Relaxed structures: Im-3m Na(110) on I41/amd TiO2(101)

3 cells of Na(110) on 2 of TiO2(101), with [1-1-1] along [010]; the film is strained by +4.5% and −0.1% in the plane and −1.4% along its normal. The learned potential PET-MAD placed the film on the substrate, for up to three pairs of terminations. DFT then relaxed up to 6 Å on each side of the interface, with the rest of the substrate held and the rest of the film rigid, and the same atoms of each slab alone.

The interface (Na12O48Ti24), relaxed in r2SCAN+rVV10:
84
Lattice="3.7853 0 0 0 10.2416 0 0 0 43.2" pbc="T T F"
O 3.781 0.949 6.563
O 1.888 6.07 6.563
O 1.89 3.062 7.196
O 3.783 8.183 7.196
Ti 3.782 2.561 7.418
Ti 1.889 7.681 7.418
O 3.782 4.516 7.968
Ti 1.884 4.893 7.986
O 1.89 9.636 7.968
Ti 3.777 10.013 7.986
O 3.784 1.625 8.927
O 1.891 6.746 8.927
O 1.891 4.502 10.024
O 3.784 9.622 10.024
Ti 0.004 1.137 10.822
Ti 1.897 6.258 10.822
O 1.893 1.54 10.948
O 0 6.661 10.948
O 0 3.019 11.503
O 1.893 8.139 11.503
Ti 1.893 3.386 11.649
Ti 0 8.506 11.649
O 0 0.108 12.383
O 1.893 5.229 12.383
O 1.893 3.053 13.554
O 0 8.174 13.554
Ti 1.893 4.897 14.287
Ti 0 10.018 14.287
O 1.893 0.143 14.433
O 0 5.264 14.433
O 0 1.62 15.021
O 1.893 6.74 15.021
Ti 1.893 1.986 15.166
Ti 0 7.107 15.166
O 1.893 3.83 15.9
O 0 8.951 15.9
O 1.893 1.654 17.071
O 0 6.775 17.071
Ti 1.893 3.498 17.804
Ti 0 8.618 17.804
O 0 3.865 17.95
O 1.893 8.985 17.95
O 0 0.221 18.538
O 1.893 5.341 18.538
Ti 1.893 0.588 18.684
Ti 0 5.708 18.684
O 1.893 2.431 19.417
O 0 7.552 19.417
O 1.893 0.255 20.588
O 0 5.376 20.588
Ti 1.893 2.099 21.322
Ti 0 7.219 21.322
O 3.785 2.436 21.492
O 1.892 7.556 21.485
O 1.893 3.935 22.038
O 0 9.056 22.033
Ti 0.001 4.296 22.106
Ti 1.892 9.423 22.118
O 1.893 0.969 23.011
O 3.785 6.109 23.007
O 0 3.83 24.041
O 1.891 8.916 24.04
Ti 3.784 5.675 24.844
Ti 1.893 0.529 24.882
O 0 0.834 25.208
O 1.891 5.94 25.186
Ti 3.784 2.83 25.515
Ti 1.889 7.933 25.537
O 1.892 2.344 25.801
O 3.782 7.433 25.878
O 1.895 9.508 26.475
O 3.781 4.326 26.574
Na 0.007 10.033 27.528
Na 1.887 3.655 27.799
Na 3.703 6.297 27.955
Na 1.937 8.385 30.718
Na 3.263 1.616 30.792
Na 0.821 4.999 31.016
Na 2.008 3.292 33.77
Na 3.27 6.706 33.77
Na 0.746 10.12 33.77
Na 3.27 1.589 36.684
Na 0.746 5.003 36.684
Na 2.008 8.417 36.684

The strained slab of Im-3m Na(110) alone (Na12), relaxed in r2SCAN+rVV10:
12
Lattice="3.7853 0 0 0 10.2416 0 0 0 22.4" pbc="T T F"
Na 2.016 3.324 6.846
Na 3.293 6.74 6.848
Na 0.762 10.147 6.861
Na 3.253 1.599 9.72
Na 0.73 5.011 9.717
Na 2.005 8.424 9.714
Na 1.995 3.305 12.64
Na 3.257 6.719 12.64
Na 0.734 10.133 12.64
Na 3.257 1.602 15.554
Na 0.734 5.016 15.554
Na 1.996 8.43 15.554
